Orthorhombic Au3Ga2B from first principles

Au3Ga2B was modelled from Ir3Ga2B (Pmm2; itself a constructed crystal) by replacing Ir by Au.

The geometry is from r2SCAN (our DFT code, 500 eV cutoff) under symmetry constraints. Values from PBEsol (our DFT code) follow a separate relaxation.

Computing times, on virtual CPUs of a shared AMD EPYC server
Method | k-points | One run
r2SCAN (our DFT code) | 14×14×4 | 2.8 min on 1 CPU
PBEsol (our DFT code) | 14×14×4 | 72 s on 1 CPU
r2SCAN+SOC (our DFT code) | 14×14×4 | 2.5 min on 4 CPUs
r2SCAN-L (VASP) | 14×14×4 | not given
HSE06 (our DFT code) | 11×11×3 | 73 s on 4 CPUs
HISS+SOC (our DFT code) | 11×11×3 | 2.2 min on 16 CPUs
One run is the wall time to compute the 6-atom cell from scratch, at fixed geometry with those k-points, plus any analysis of its bands, orbitals and charges, which differs between methods.

A machine-learned potential finds that this structure, once disturbed, distorts and gains at least 108 meV per atom. The plasma energy is the unscreened one, from the bands' slopes on the Fermi surface, which was sampled on a fine grid of its own, and not on the k-mesh. It is not the plasmon's energy, which is shifted by transitions between bands. Among metals that have been measured, Drude fits to optical data mostly come within 10% of such values for simple and noble metals. They are up to about 40% lower for transition metals and their compounds, and lower still for strongly correlated ones. The mean over directions is a root mean square. Spin-orbit coupling can matter with Au: in tests on metals with 5d elements, it lowered the plasma energy by 5% typically and 17% at most. The product ρλ of resistivity and mean free path follows from the Fermi surface alone, which was sampled on a fine grid of its own, and not on the k-mesh. It assumes one mean free path λ for all electrons, and gives neither ρ nor λ by itself. The smaller it is, the less resistivity a thin film's or wire's surfaces add. As a guide to real films it is rough: among metals that have been measured, fits to resistivity against thickness match it for some, and are larger for most, at times tenfold. The mean over directions is a harmonic one. Spin-orbit coupling can matter with Au: in tests on W and Pt, it raised ρλ by 10 to 25%.

Formation energy (eV/atom): r2SCAN gives 0.244, PBEsol gives 0.178
Volume per atom (Å³): r2SCAN gives 16.34, PBEsol gives 15.92
Drude plasma energy (mean over directions), in eV: r2SCAN gives 6.04, PBEsol gives 5.95
Resistivity times mean free path, ρλ (mean over directions), in 10⁻¹⁶ Ω m²: r2SCAN gives 13.2, PBEsol gives 12.8

It has no band gap in r2SCAN. It has none in HSE06 or HISS+SOC either.

At 0 K, PBEsol finds no imaginary vibration at the zone centre, though the machine-learned potential PET-OMat-S finds a vibration that is very soft or unstable. In r2SCAN it is unstable against its elements.

{"space_group": "Pmm2 (No. 25)", "abc_angstrom": [2.768, 3.444, 10.282], "angles": [90, 90, 90], "sites": [["B", "1c", 0.5, 0, 0.5227], ["Ga", "1d", 0.5, 0.5, 0.1712], ["Ga", "1d", 0.5, 0.5, 0.8292], ["Au", "1a", 0, 0, 0.9833], ["Au", "1a", 0, 0, 0.3487], ["Au", "1b", 0, 0.5, 0.5967]]}